Relaxed surfaces of Li2PaBr6 (P-31m)

Miller indices refer to the conventional cell with roughly a = 6.8 Å, c = 6.3 Å. A slab's termination, or an adsorbate's site, needn't be the most stable one. Unless it was free, the lattice is the bulk crystal's, which may come from another functional.

A (10-10) slab (12 Br, 4 Li and 2 Pa atoms, net moment 2 μB), relaxed in r2SCAN+rVV10:
18
Lattice="6.3064 0 0 0 6.7916 0 0 0 25.3677" pbc="T T F"
Br 4.708 2.142 7.703
Br 1.598 4.65 7.703
Li 0 0 8.151
Pa 3.153 3.396 9.655
Br 1.542 1.1 9.814
Br 4.765 5.692 9.814
Br 4.741 2.253 11.694
Br 1.565 4.539 11.694
Li 0 0 11.826
Li 0 3.396 13.542
Br 1.565 1.143 13.674
Br 4.741 5.649 13.674
Br 4.765 2.296 15.554
Br 1.542 4.495 15.554
Pa 3.153 0 15.713
Li 0 3.396 17.217
Br 1.598 1.254 17.665
Br 4.708 5.537 17.665

A (10-10) slab with CO added as an adsorbate (12 Br, 1 C, 4 Li, 1 O and 2 Pa atoms, net moment 2 μB), relaxed in r2SCAN+rVV10 with the first 9 atoms held:
20
Lattice="6.3064 0 0 0 6.7916 0 0 0 25.3677" pbc="T T F"
Br 4.708 2.142 6.453
Br 1.598 4.65 6.453
Li 0 0 6.901
Pa 3.153 3.396 8.405
Br 1.542 1.1 8.564
Br 4.765 5.692 8.564
Br 4.741 2.253 10.444
Br 1.565 4.539 10.444
Li 0 0 10.576
Li 0.013 3.4 12.311
Br 1.549 1.148 12.414
Br 4.744 5.633 12.412
Br 4.751 2.299 14.284
Br 1.518 4.493 14.377
Pa 3.145 6.781 14.433
Li 6.22 3.337 16.066
Br 1.654 1.237 16.429
Br 4.727 5.642 16.424
C 5.135 2.528 17.854
O 4.543 2.093 18.703

A (10-10) slab with CO added as an adsorbate (12 Br, 1 C, 4 Li, 1 O and 2 Pa atoms, net moment 2 μB), relaxed in r2SCAN+rVV10 with the first 9 atoms held:
20
Lattice="6.3064 0 0 0 6.7916 0 0 0 25.3677" pbc="T T F"
Br 4.708 2.142 6.453
Br 1.598 4.65 6.453
Li 0 0 6.901
Pa 3.153 3.396 8.405
Br 1.542 1.1 8.564
Br 4.765 5.692 8.564
Br 4.741 2.253 10.444
Br 1.565 4.539 10.444
Li 0 0 10.576
Li 0.045 3.379 12.242
Br 1.559 1.083 12.467
Br 4.725 5.686 12.53
Br 4.633 2.337 14.064
Br 1.496 4.476 14.269
Pa 3.12 6.781 14.584
Li 6.185 3.345 15.773
Br 1.108 1.029 16.288
Br 4.42 5.095 16.508
C 4.038 1.19 16.777
O 4.339 1.708 17.736
